Relaxed structures from a DFT study of gaseous InMe3(NHMe2); name: (dimethylamine)trimethylindium

They can include metastable forms and fragments. An ion may have rearranged or come apart. Learned potentials proposed many of the starting structures.

The neutral form of InMe3(NHMe2) (5 C, 16 H, 1 In and 1 N atoms, singlet), relaxed in ωB97X-D3(BJ):
23
pbc="F F F"
In -0.449 0.628 -0.808
C 0.902 0.24 -2.461
H 1.919 0.618 -2.265
H 0.542 0.73 -3.381
H 0.974 -0.839 -2.678
C -0.061 2.323 0.489
H -0.738 2.343 1.358
H 0.977 2.329 0.862
H -0.209 3.266 -0.062
C -2.47 -0.153 -0.933
H -2.471 -1.244 -1.099
H -3.014 0.3 -1.779
H -3.053 0.054 -0.021
C 1.839 -0.947 0.794
N 0.385 -1.063 0.645
C -0.328 -1.009 1.925
H 2.254 -1.715 1.471
H 2.316 -1.033 -0.192
H 2.076 0.047 1.203
H 0.164 -1.935 0.175
H -1.406 -1.128 1.747
H -0.163 -0.023 2.382
H 0.014 -1.789 2.63

The cation of InMe3(NHMe2) (5 C, 16 H, 1 In and 1 N atoms, charge +1, doublet), relaxed in ωB97X-D3(BJ):
23
pbc="F F F"
In -0.726 0.666 -0.362
C 0.698 0.481 -2.546
H 1.642 0.883 -2.168
H 0.057 1.141 -3.141
H 0.6 -0.599 -2.695
C 0.233 2.374 0.422
H 0.079 2.423 1.511
H 1.313 2.339 0.22
H -0.181 3.287 -0.029
C -2.407 -0.333 -1.159
H -2.11 -1.301 -1.587
H -2.881 0.272 -1.944
H -3.148 -0.51 -0.364
C 1.793 -0.809 0.94
N 0.35 -1.051 0.73
C -0.37 -1.254 2.008
H 2.261 -1.634 1.5
H 2.298 -0.704 -0.03
H 1.923 0.122 1.509
H 0.244 -1.898 0.176
H -1.425 -1.492 1.806
H -0.317 -0.33 2.603
H 0.074 -2.073 2.597

The anion of InMe3(NHMe2) (5 C, 16 H, 1 In and 1 N atoms, charge -1, doublet), relaxed in ωB97X-D3(BJ):
23
pbc="F F F"
In -1.09 -1.488 1.19
C 1 -2.201 0.832
H 1.19 -3.153 1.354
H 1.751 -1.473 1.193
H 1.171 -2.37 -0.247
C -1.021 0.391 2.396
H -0.039 0.895 2.328
H -1.207 0.176 3.462
H -1.797 1.1 2.056
C -2.052 -1.085 -0.779
H -1.291 -0.819 -1.536
H -2.597 -1.968 -1.15
H -2.77 -0.248 -0.704
C 1.678 0.508 -1.606
N 1.205 1.178 -0.407
C 0.092 2.078 -0.668
H 2.124 1.249 -2.294
H 2.457 -0.223 -1.34
H 0.879 -0.03 -2.159
H 0.918 0.482 0.273
H 0.439 2.924 -1.289
H -0.284 2.484 0.283
H -0.757 1.592 -1.19

The neutral form of InMe2(NHMe2) (4 C, 13 H, 1 In and 1 N atoms, doublet), relaxed in ωB97X-D3(BJ):
19
pbc="F F F"
In -0.552 -1.294 0.802
C 0.306 -0.005 2.349
H 0.686 -0.627 3.175
H 1.155 0.581 1.956
H -0.436 0.692 2.77
C 0.819 -2.524 -0.382
H 1.834 -2.091 -0.396
H 0.467 -2.626 -1.422
H 0.889 -3.537 0.044
C -1.492 1.603 -0.304
N -0.747 0.464 -0.851
C 0.584 0.84 -1.338
H -1.604 2.422 -1.037
H -2.486 1.268 0.023
H -0.955 1.987 0.576
H -1.277 0.051 -1.612
H 1.193 1.175 -0.486
H 0.543 1.656 -2.083
H 1.073 -0.036 -1.785

The cation of InMe2(NHMe2) (4 C, 13 H, 1 In and 1 N atoms, charge +1, singlet), relaxed in ωB97X-D3(BJ):
19
pbc="F F F"
In 0.062 -1.102 0.698
C 1.886 -0.508 1.547
H 2.114 -1.11 2.437
H 2.696 -0.642 0.814
H 1.843 0.553 1.834
C -1.639 -2.307 0.445
H -1.631 -2.746 -0.564
H -2.547 -1.695 0.554
H -1.664 -3.118 1.185
C -0.973 1.683 -0.115
N -0.323 0.565 -0.838
C 0.904 0.997 -1.544
H -1.201 2.522 -0.79
H -1.909 1.335 0.346
H -0.296 2.046 0.673
H -0.983 0.214 -1.528
H 1.64 1.345 -0.807
H 0.691 1.818 -2.246
H 1.33 0.151 -2.101

The anion of InMe2(NHMe2) (4 C, 13 H, 1 In and 1 N atoms, charge -1, singlet), relaxed in ωB97X-D3(BJ):
19
pbc="F F F"
In 1.641 0.211 -1.355
C -0.037 1.738 -1.707
H 0.471 2.659 -2.057
H -0.62 2.019 -0.807
H -0.744 1.436 -2.502
C 2.105 0.976 0.759
H 1.231 1.346 1.331
H 2.645 0.239 1.383
H 2.783 1.842 0.619
C -1.767 -1.085 -0.452
N -1.091 -0.62 0.75
C -0.219 -1.63 1.33
H -1.075 -1.482 -1.225
H -2.332 -0.256 -0.903
H -2.48 -1.888 -0.189
H -0.544 0.204 0.526
H 0.52 -2.044 0.612
H 0.34 -1.195 2.172
H -0.827 -2.468 1.715
